Relaxed structures: amorphous C63B32H5 at 2.732 g/cm³

A learned potential made each cell by melting and quenching, and DFT then relaxed it at 0 K.

A cell of the glass, at a fixed density (B33C65H5), relaxed in r2SCAN+rVV10:
103
Lattice="8.8554 0 0 0 8.8554 0 0 0 8.8554" pbc="T T T"
C 2.987 1.351 0.128
B 7.427 7.324 0.058
B 3.32 7.673 0.115
C 2.636 6.269 0.189
C 4.81 8.165 0.163
H 6.813 0.804 0.375
B 0.549 2.831 0.38
B 6.71 5.849 0.569
B 0.012 6.594 0.649
B 5.865 1.62 0.841
B 8.684 8.337 0.813
C 1.932 2.129 0.918
C 5.927 7.428 0.872
B 4.213 0.631 0.959
B 7.028 8.674 1.084
C 4.758 3.928 1.351
C 2.709 5.414 1.368
C 6.828 2.681 1.546
C 8.314 2.609 1.637
C 6.156 3.86 1.801
C 3.986 4.917 1.878
C 0.316 5.83 1.931
C 1.555 5.09 2.04
C 6.769 5.154 2.052
B 0.018 1.26 2.168
C 2.223 2.683 2.244
C 1.512 1.341 2.276
C 8.112 8.755 2.294
B 0.311 7.42 2.433
C 5.705 7.407 2.409
C 3.736 0.085 2.482
B 4.613 1.426 2.484
C 8.165 5.006 2.608
B 2.275 0.134 2.731
C 3.591 2.619 2.758
C 8.71 3.61 2.786
C 1.384 3.825 2.811
C 4.344 7.733 2.804
B 6.601 8.674 2.939
C 5.964 6.041 3.003
B 6.792 2.321 3.216
C 4.544 5.447 3.193
C 5.873 1.173 3.415
C 3.72 6.666 3.424
C 1.539 7.792 3.372
C 2.372 6.615 3.697
C 7.859 3.09 3.989
B 8.137 5.627 4.039
C 3.581 3.297 4.075
B 7.489 7.711 4.144
B 2.119 4.026 4.245
C 4.592 4.364 4.225
H 7.131 3.886 4.319
C 6.756 6.223 4.302
C 1.938 5.569 4.672
C 5.648 0.823 4.818
B 0.974 8.059 4.795
H 8.448 0.814 4.988
H 2.547 1.703 5.066
C 0.419 5.546 5.073
C 3.545 2.187 5.157
C 8.364 8.601 5.249
B 8.348 2.972 5.438
C 5.214 4.606 5.376
B 6.596 8.664 5.384
C 4.51 1.118 5.474
B 1.131 3.37 5.526
C 6.056 5.815 5.604
C 2.561 6.077 5.975
B 1.743 7.44 6.132
C 5.158 6.887 6.163
C 8.799 5.455 6.394
C 3.78 6.923 6.377
C 3.555 2.961 6.464
C 4.864 3.784 6.532
C 2.279 3.614 6.609
C 7.39 2.675 6.669
C 6.146 7.936 6.687
B 8.619 7.993 6.727
C 4.115 0.636 6.794
B 7.206 5.756 6.794
B 5.928 2.733 6.965
C 2.281 4.999 7.04
B 3.113 8.319 7.04
B 1.029 2.877 7.301
C 7.361 7.328 7.341
C 7.983 1.579 7.426
C 1.107 7.657 7.496
H 7.314 0.761 7.641
C 0.899 5.255 7.579
B 5.102 8.615 7.584
B 3.752 1.909 7.71
B 7.585 3.993 7.731
C 0.446 1.497 7.769
C 4.867 4.603 7.839
B 3.507 5.475 7.92
C 6.464 5.001 8.109
C 0.272 3.981 8.154
C 5.383 2.324 8.387
C 1.157 6.472 8.441
B 0.859 0.132 8.466
C 2.418 8.844 8.629
C 4.793 3.499 8.822

A cell of the glass, at a fixed density (B33C65H5), relaxed in r2SCAN+rVV10:
103
Lattice="8.8554 0 0 0 8.8554 0 0 0 8.8554" pbc="T T T"
C 7.08 5.339 0.039
C 3.852 3.218 0.052
C 1.507 2.397 0.212
C 5.526 8.117 0.176
C 4.573 5.716 0.549
C 2.336 0.23 0.825
C 5.193 0.699 0.762
H 4.107 4.8 0.836
C 8.382 5.302 0.803
C 0.97 7.131 0.925
C 5.981 5.771 1.004
C 3.615 6.881 0.977
C 2.228 6.138 1.065
C 6.169 7.268 1.259
C 7.602 7.752 1.357
C 4.084 3.044 1.474
H 8.383 4.422 1.456
B 3.756 0.489 1.562
B 1.933 1.687 1.572
C 8.602 6.583 1.574
C 1.504 8.284 1.555
H 2.214 4.253 2.002
C 5.694 1.048 2.123
B 5.34 3.638 2.216
C 3.998 7.803 2.169
C 3.289 2.206 2.314
C 6.017 5.031 2.355
C 2.233 5.285 2.366
C 5.451 7.5 2.538
B 8.27 1.256 2.636
C 6.017 2.341 2.582
C 7.709 8.635 2.622
C 0.917 1.301 2.757
C 1.222 8.638 2.976
C 8.634 6.366 3.068
B 6.166 8.74 3.106
C 7.293 2.365 3.232
B 0.906 5.192 3.209
B 7.254 5.502 3.369
C 3.372 7.56 3.435
B 3.298 5.242 3.52
B 5.475 6.25 3.489
C 8.734 7.874 3.542
B 7.855 3.728 3.726
C 0.611 3.804 3.81
B 1.313 2.347 3.863
B 3.156 2.469 3.928
C 2.301 8.266 3.865
C 3.978 6.494 4.179
C 3.52 3.983 4.353
B 7.058 1.366 4.474
C 6.541 6.166 4.744
C 6.053 8.822 4.929
B 7.317 4.785 4.961
B 2.155 1.483 5.141
C 8.502 8.213 5.069
B 4.067 1.617 5.18
B 8.809 3.956 5.193
C 2.203 8.683 5.234
C 4.646 0.221 5.252
C 8.263 0.851 5.3
C 4.577 3.999 5.356
C 6.952 7.55 5.413
B 0.483 1.903 5.5
H 6.486 2.188 5.496
H 8.414 5.174 5.573
C 3.834 6.71 5.655
B 2.805 4.394 5.787
B 5.766 4.862 5.779
C 0.981 8.028 5.934
C 3.582 8.229 5.903
B 6.902 1.096 6.079
C 2.625 5.91 6.142
B 4.426 2.821 6.34
B 1.223 6.516 6.362
C 1.665 2.118 6.587
B 0.507 3.313 6.62
B 5.125 6.338 6.679
C 2.129 3.492 6.823
C 6.507 7.205 6.855
B 5.96 3.947 7.303
B 1.083 8.386 7.434
C 0.142 6.171 7.504
B 3.427 8.418 7.474
C 6.711 0.927 7.596
B 2.877 5.666 7.648
B 7.468 6.246 7.58
C 1.692 1.507 7.899
C 4.857 2.896 7.888
C 8.591 3.754 7.943
C 4.324 6.077 7.988
C 6.605 8.278 7.963
C 7.222 4.129 8.051
C 2.285 0.265 8.194
B 5.576 1.617 8.4
C 0.333 7.497 8.403
C 7.988 1.039 8.498
B 2.403 3.629 8.463
C 0.461 5.045 8.493
C 4.174 7.552 8.517
B 8.825 2.279 8.692
C 1.947 5.159 8.752
C 7.936 8.349 8.819

A cell of the glass, at a fixed density (B33C65H5), relaxed in r2SCAN+rVV10:
103
Lattice="8.8554 0 0 0 8.8554 0 0 0 8.8554" pbc="T T T"
C 4.258 7.097 0.049
C 6.682 7.567 0.028
B 4.692 2.807 0.272
C 1.394 7.334 0.254
H 5.136 0.167 0.604
H 8.678 1.587 0.742
C 2.382 2.065 0.667
C 2.106 8.598 0.699
C 6.778 4.281 1.332
B 3.443 4.989 1.304
B 7.569 5.578 1.448
C 6.979 7.04 1.422
B 4.37 6.436 1.547
B 0.733 6.964 1.645
C 0.188 5.533 1.722
C 4.709 3.079 1.884
C 7.526 3.063 1.925
C 6.893 1.821 2.078
C 5.462 4.316 2.066
C 0.889 4.44 2.09
C 8.027 7.935 2.078
C 5.465 1.802 2.176
C 2.424 1.972 2.205
B 2.568 8.457 2.179
C 5.71 7.019 2.258
B 7.834 0.578 2.404
C 0.085 3.215 2.355
B 3.232 3.246 2.405
C 2.411 4.586 2.428
C 4.666 0.732 2.476
B 0.919 1.983 2.638
C 3.671 7.374 2.69
C 3.227 0.877 2.85
C 5 8.215 2.884
C 1.52 7.499 2.977
B 0.019 7.261 3.228
C 5.791 4.834 3.417
C 5.977 6.224 3.506
C 8.841 0.965 3.588
C 2.627 6.817 3.699
C 2.651 5.306 3.781
B 1.113 8.757 3.776
B 0.179 2.615 4.07
C 8.437 6.339 4.347
B 7.068 6.935 4.345
B 5.487 8.663 4.304
C 3.194 0.945 4.487
B 1.472 4.554 4.475
C 3.888 4.916 4.486
B 7.92 3.82 4.646
C 6.37 4.091 4.619
C 0.052 5.031 4.698
B 4.886 6.121 4.843
B 2.96 2.481 4.857
C 1.543 3.056 4.924
C 4.078 3.546 4.894
C 2.046 0.027 4.966
B 8.056 0.443 4.977
C 2.704 7.463 5.079
C 6.827 8.333 5.052
C 4.416 0.353 5.166
C 5.403 3.269 5.306
C 4.18 7.591 5.404
B 0.176 2.573 5.835
B 6.199 5.273 5.777
B 8.473 6.21 5.908
C 1.374 0.552 6.206
C 8.835 0.944 6.243
B 1.134 4.518 6.247
H 6.834 1.853 6.289
C 2.142 6.831 6.322
C 4.715 1.023 6.477
B 5.673 2.319 6.48
B 5.052 6.843 6.489
C 6.359 7.999 6.517
C 2.348 5.389 6.688
C 0.692 6.907 6.723
C 7.273 5.57 6.8
C 0.064 3.67 6.963
B 3.476 1.508 7.155
C 2.207 0.612 7.341
B 2.613 7.928 7.318
C 5.647 0.18 7.37
B 6.806 6.873 7.473
B 6.69 1.385 7.65
C 3.301 5.173 7.634
C 8.2 0.838 7.666
C 7.902 4.517 7.709
C 4.493 6.063 7.787
C 0.412 7.344 8.007
B 0.722 2.933 8.121
C 5.904 2.704 8.161
H 5.267 5.385 8.174
B 7.954 8.182 8.16
B 3.294 2.665 8.283
H 8.551 5.116 8.37
C 0.278 1.518 8.618
B 6.826 3.809 8.624
C 2.858 7.609 8.747
C 5.339 8.271 8.708
C 1.702 0.93 8.797
C 1.977 3.319 8.833
C 3.153 4.256 8.751

A cell of the glass, at a fixed density (B33C65H5), relaxed in r2SCAN+rVV10:
103
Lattice="8.8554 0 0 0 8.8554 0 0 0 8.8554" pbc="T T T"
C 5.545 6.209 0.343
C 2.268 4.076 0.45
B 0.717 1.774 0.512
B 1.764 5.62 0.469
C 6.773 1.21 0.611
C 5.536 3.732 0.598
C 4.642 5.005 0.6
C 1.765 0.62 0.718
B 8.134 8.427 0.792
H 7.426 5.592 0.977
C 8.077 1.39 1.128
C 0.84 8.386 1.14
B 4.65 8.733 1.055
B 4.745 2.412 1.186
C 5.564 1.083 1.422
C 6.624 6.194 1.445
C 2.983 3.934 1.824
C 4.033 4.989 1.929
C 7.426 7.429 1.854
C 3.385 2.539 2.016
B 6.365 3.807 2.022
C 2.013 6.253 2.013
B 1.692 4.649 2.119
B 2.149 1.454 2.188
B 3.49 6.534 2.171
C 1.091 7.426 2.245
H 8.496 4.102 2.318
C 4.138 7.906 2.251
C 8.088 1.719 2.578
C 6.251 5.378 2.714
B 8.646 6.795 2.689
C 0.579 3.856 2.831
C 0.678 2.29 2.916
B 5.284 1.029 2.978
H 3.815 2.454 3.045
C 7.015 2.783 3.048
C 4.946 4.929 3.001
C 7.116 8.082 3.147
C 4.158 0.01 3.417
C 7.766 0.488 3.425
C 2.601 0.46 3.457
B 1.655 8.089 3.589
H 7.516 3.415 3.767
C 5.996 2.014 3.893
C 6.929 5.755 4.026
C 8.478 5.88 3.977
C 0.517 4.574 4.222
C 6.633 7.264 4.207
B 4.519 4.329 4.325
B 0.838 1.723 4.377
B 3.386 2.593 4.609
C 3.032 4.087 4.636
C 8.353 0.644 4.695
C 2.39 1.347 4.742
C 4.985 2.754 4.674
C 1.958 5.04 4.686
B 2.423 6.483 4.821
B 4.489 8.325 4.902
C 1.27 7.52 4.996
B 6.684 1.237 5.133
C 8.81 6.727 5.212
C 0.065 3.603 5.428
B 6.409 5.014 5.395
C 3.729 7.046 5.379
B 8.313 1.985 5.612
C 5.444 3.762 5.601
B 8.629 8.276 5.613
B 6.182 7.597 5.686
C 5.663 0.199 5.928
C 2.628 0.666 5.986
C 2.535 4.356 6.054
B 2.493 7.931 6.129
C 7.918 4.362 6.289
B 4.454 6.013 6.277
B 1.371 3.432 6.359
B 8.381 5.872 6.418
C 6.004 6.22 6.449
C 3.696 4.774 6.942
C 4.852 3.608 6.973
C 0.134 1.446 7.059
C 8.749 8.798 7.112
B 4.321 2.064 7.199
C 2.741 1.406 7.274
C 1.434 2.255 7.333
C 5.263 0.754 7.426
B 7.609 2.064 7.358
C 7.47 3.601 7.541
C 0.048 6.383 7.731
B 0.77 7.715 7.68
B 6.042 5.628 7.847
C 2.267 7.762 7.823
H 6.983 7.671 7.873
C 6.663 0.969 8.02
C 6.066 4.022 7.994
C 7.557 8.569 8.066
C 2.81 0.268 8.348
B 8.769 4.032 8.429
C 4.364 8.718 8.351
B 3.355 5.021 8.475
C 2.953 6.681 8.552
C 1.18 3.139 8.713
C 0.351 5.486 8.688
B 4.442 7.253 8.782

A cell of the glass, at a fixed density (B34C67H6), relaxed in r2SCAN+rVV10:
107
Lattice="8.947 0 0 0 8.947 0 0 0 8.947" pbc="T T T"
C 3.167 0.91 0.056
C 3.396 6.938 0.069
B 5.903 7.363 0.139
B 4.753 0.514 0.271
C 0.854 2.775 0.39
B 2.184 8.627 0.411
H 8.856 0.858 0.512
C 8.555 1.913 0.582
C 1.112 5.112 0.795
B 2.531 1.987 1.01
C 5.751 4.19 1.039
B 4.102 4.492 1.016
C 8.477 6.946 1.236
H 5.818 3.105 1.272
C 3.55 6.013 1.264
C 1.443 3.808 1.363
C 3.091 3.386 1.513
B 5.872 8.809 1.507
H 7.769 4.294 1.635
C 6.003 7.089 1.578
C 7.225 6.377 1.942
C 1.583 8.751 1.884
B 7.919 1.917 2.005
C 6.863 4.808 1.966
B 0.732 6.025 2.014
B 0.207 8.137 2.107
B 4.669 6.627 2.224
C 1.884 1.249 2.292
C 2.38 6.126 2.268
C 6.896 0.702 2.416
B 2.541 7.698 2.416
B 4.339 0.566 2.756
B 1.047 3.531 2.853
C 3.929 8.038 2.865
C 3.412 3.028 3.035
C 3.141 1.51 3.123
B 8.055 8.879 3.139
C 8.665 2.694 3.151
C 5.73 1.034 3.303
B 0.774 1.557 3.419
C 6.869 4.778 3.536
C 0.068 6.104 3.499
C 7.515 6.219 3.484
C 2.855 5.394 3.594
C 4.418 5.69 3.623
H 0.414 7.186 3.557
C 2.352 3.867 3.749
B 4.797 3.285 3.781
B 4.587 7.185 3.955
C 5.824 2.202 4.109
C 5.417 4.689 4.08
B 7.949 3.606 4.198
B 7.004 7.398 4.388
C 2.858 1.045 4.489
B 5.157 0.295 4.617
C 7.98 8.653 4.672
C 1.403 1.003 4.782
C 2.204 6.057 4.782
B 0.689 5.865 4.941
C 5.639 7.833 4.927
C 6.875 2.326 5.055
C 2.373 3.558 5.23
C 3.844 0.654 5.318
C 5.242 4.174 5.507
C 8.901 4.254 5.453
C 0.021 8.01 5.488
B 7.629 1.071 5.573
B 1.743 2.202 5.666
C 2.905 6.778 5.702
C 1.112 8.844 5.807
B 3.836 3.509 5.951
C 1.273 4.192 6.003
B 6.593 3.536 6.13
C 7.689 4.706 6.1
C 4.208 6.386 6.087
C 8.876 6.74 6.15
C 7.546 6.053 6.241
C 5.309 7.382 6.328
B 2.378 8.082 6.334
C 4.498 5.084 6.598
C 3.488 0.18 6.686
C 8.155 1.041 7.07
C 6.451 6.649 7.058
C 0.639 0.547 7.197
C 1.571 1.783 7.173
C 3.924 2.623 7.299
C 4.664 8.451 7.291
C 3.049 1.397 7.545
C 1.741 4.287 7.504
B 5.348 2.188 7.569
B 3.389 4.095 7.602
B 5.728 5.349 7.583
B 7.008 0.139 7.655
B 0.482 6.633 7.656
C 5.596 0.679 7.782
C 6.592 3.079 7.762
C 1.285 2.951 8.038
B 7.752 2.133 8.136
C 7.108 7.612 8.143
B 2.061 7.084 8.26
B 0.854 8.278 8.251
C 1.207 5.427 8.369
C 4.504 7.583 8.505
C 6.385 4.369 8.577
H 3.774 4.623 8.635
H 7.392 4.787 8.73
C 8.458 7.34 8.766

A cell of the glass, at a fixed density (B33C65H5), relaxed in r2SCAN+rVV10:
103
Lattice="8.8554 0 0 0 8.8554 0 0 0 8.8554" pbc="T T T"
B 0.694 8.508 0.04
C 7.132 0.21 0.182
B 4.358 0.999 0.424
C 2.275 2.899 0.49
C 3.24 4.144 0.485
C 5.549 3.524 0.675
C 7.692 4.558 0.725
B 7.533 7.604 0.689
B 6.145 1.26 0.895
B 1.906 7.929 0.94
C 8.035 3.121 1.009
B 5.279 7.051 0.968
C 4.377 3.805 1.298
C 6.604 2.692 1.378
B 0.281 7.621 1.422
C 6.628 6.625 1.592
H 1.669 5.44 1.801
C 7.342 5.357 1.761
B 1.717 3.048 1.908
C 4.875 0.943 1.975
C 0.165 3.062 2.217
C 2.707 8.046 2.23
B 4.003 7.209 2.398
B 5.328 8.337 2.38
C 4.157 3.338 2.7
B 3.683 0.191 2.793
C 6.511 7.439 2.837
C 6.412 2.633 2.9
B 1.268 5.283 2.909
B 1.377 8.446 2.88
C 8.68 1.856 2.984
C 4.997 2.121 3.009
C 2.701 3.295 3.084
B 0.282 7.269 3.072
C 0.092 4.258 3.246
C 7.589 4.938 3.19
B 5.023 4.52 3.292
C 4.435 5.964 3.318
C 7.39 1.659 3.397
C 0.938 1.115 3.495
H 1.096 6.397 3.575
B 2.28 1.875 3.707
C 6.487 3.997 3.699
B 5.271 7.187 3.715
C 7.694 7.387 3.714
C 2.437 4.563 3.927
C 3.509 5.459 4.248
C 7.697 6.046 4.214
C 7.013 0.702 4.315
C 3.297 0.908 4.262
C 4.604 1.574 4.409
B 0.54 8.665 4.468
B 5.607 0.471 4.68
C 0.388 3.743 4.713
B 0.587 2.165 4.806
C 7.874 8.499 4.766
C 6.871 3.684 5.126
C 5.151 7.927 5.132
C 1.736 4.313 5.18
C 4.81 2.552 5.469
C 8.063 5.766 5.461
B 3.677 7.58 5.466
C 2.838 8.817 5.485
C 8.125 4.264 5.667
C 3.501 6.023 5.656
C 6.228 2.707 5.821
C 1.331 8.771 5.813
H 1.449 6.456 5.963
C 2.098 5.524 6.1
C 6.035 7.551 6.129
C 0.748 1.429 6.172
C 4.033 3.365 6.195
C 7.42 8.027 6.159
B 2.496 3.506 6.357
C 4.752 5.607 6.529
C 8.229 6.792 6.57
B 0.869 7.548 6.812
C 4.866 4.324 6.935
B 3.492 0.32 6.98
B 6.697 1.863 6.979
C 1.717 2.265 7.049
B 8.351 1.618 7.154
B 8.333 4.276 7.202
C 5.639 6.646 7.209
B 7.335 0.296 7.364
C 2.114 4.779 7.354
C 2.741 1.449 7.606
B 7.17 6.2 7.671
C 0.824 4.364 7.946
B 5.822 0.85 8.064
B 5.846 4.06 8.112
C 4.539 8.76 8.097
C 7.229 4.714 8.185
B 1.883 7.569 8.194
C 1.127 2.928 8.311
C 3.033 5.141 8.441
B 3.289 6.649 8.448
C 4.756 7.3 8.389
C 8.509 0.795 8.613
H 7.817 6.875 8.564
C 8.686 2.28 8.707
C 3.145 1.812 8.849
H 0.655 4.971 8.848
